Relaxed crystal structures

Hf2RuAl3 (P63/mmc), relaxed in r2SCAN:
{"group": "P6_3/mmc", "cell": {"a": 5.233, "c": 8.441}, "sites": [["Hf", "4f", "1/3", "2/3", 0.0562], ["Ru", "2a", 0, 0, 0], ["Al", "6h", 0.8333, 0.6666, 0.25]]}

Hf2RuAl3 (P63/mmc), relaxed in PBEsol:
{"group": "P6_3/mmc", "cell": {"a": 5.214, "c": 8.393}, "sites": [["Hf", "4f", "1/3", "2/3", 0.0556], ["Ru", "2a", 0, 0, 0], ["Al", "6h", 0.8332, 0.6664, 0.25]]}

Hf2AsTe2 (R-3m), relaxed in r2SCAN:
{"group": "R-3m", "cell": {"a": 3.896, "c": 30.546}, "sites": [["Hf", "6c", 0, 0, 0.3826], ["As", "3a", 0, 0, 0], ["Te", "6c", 0, 0, 0.2251]]}

Hf2Ni2Si3 (Cmcm), relaxed in r2SCAN:
{"group": "Cmcm", "cell": {"a": 3.826, "b": 16.439, "c": 6.373}, "sites": [["Hf", "4c", 0, 0.0513, 0.25], ["Hf", "4c", 0, 0.8447, 0.25], ["Ni", "8f", 0, 0.3065, 0.5531], ["Si", "4c", 0, 0.2217, 0.25], ["Si", "8f", 0, 0.4346, 0.0623]]}

Hf2Ni2Si3 (C2/m), relaxed in r2SCAN:
{"group": "C2/m", "cell": {"a": 15.804, "b": 4.065, "c": 6.405, "beta": 92.43}, "sites": [["Hf", "4i", 0.3335, 0, 0.5127], ["Hf", "4i", 0.3813, 0, 1.0166], ["Ni", "4i", 0.7869, 0, 0.1746], ["Ni", "4i", 0.9298, 0, 0.7087], ["Si", "4i", 0.7897, 0, 0.8008], ["Si", "4i", 0.9209, 0, 0.3304], ["Si", "4i", 0.4918, 0, 0.6904]]}

ScHf4TaGe4 (P4/m), relaxed in r2SCAN:
{"group": "P4/m", "cell": {"a": 7.02, "c": 3.74}, "sites": [["Sc", "1a", 0, 0, 0], ["Hf", "4k", 0.1803, 0.3387, 0.5], ["Ta", "1c", 0.5, 0.5, 0], ["Ge", "4j", 0.1295, 0.6329, 0]]}

Hf4NiAs (I422), relaxed in r2SCAN:
{"group": "I422", "cell": {"a": 6.431, "c": 5.341}, "sites": [["Hf", "8j", 0.1597, 0.6597, 0.25], ["Ni", "2a", 0, 0, 0], ["As", "2b", 0, 0, 0.5]]}
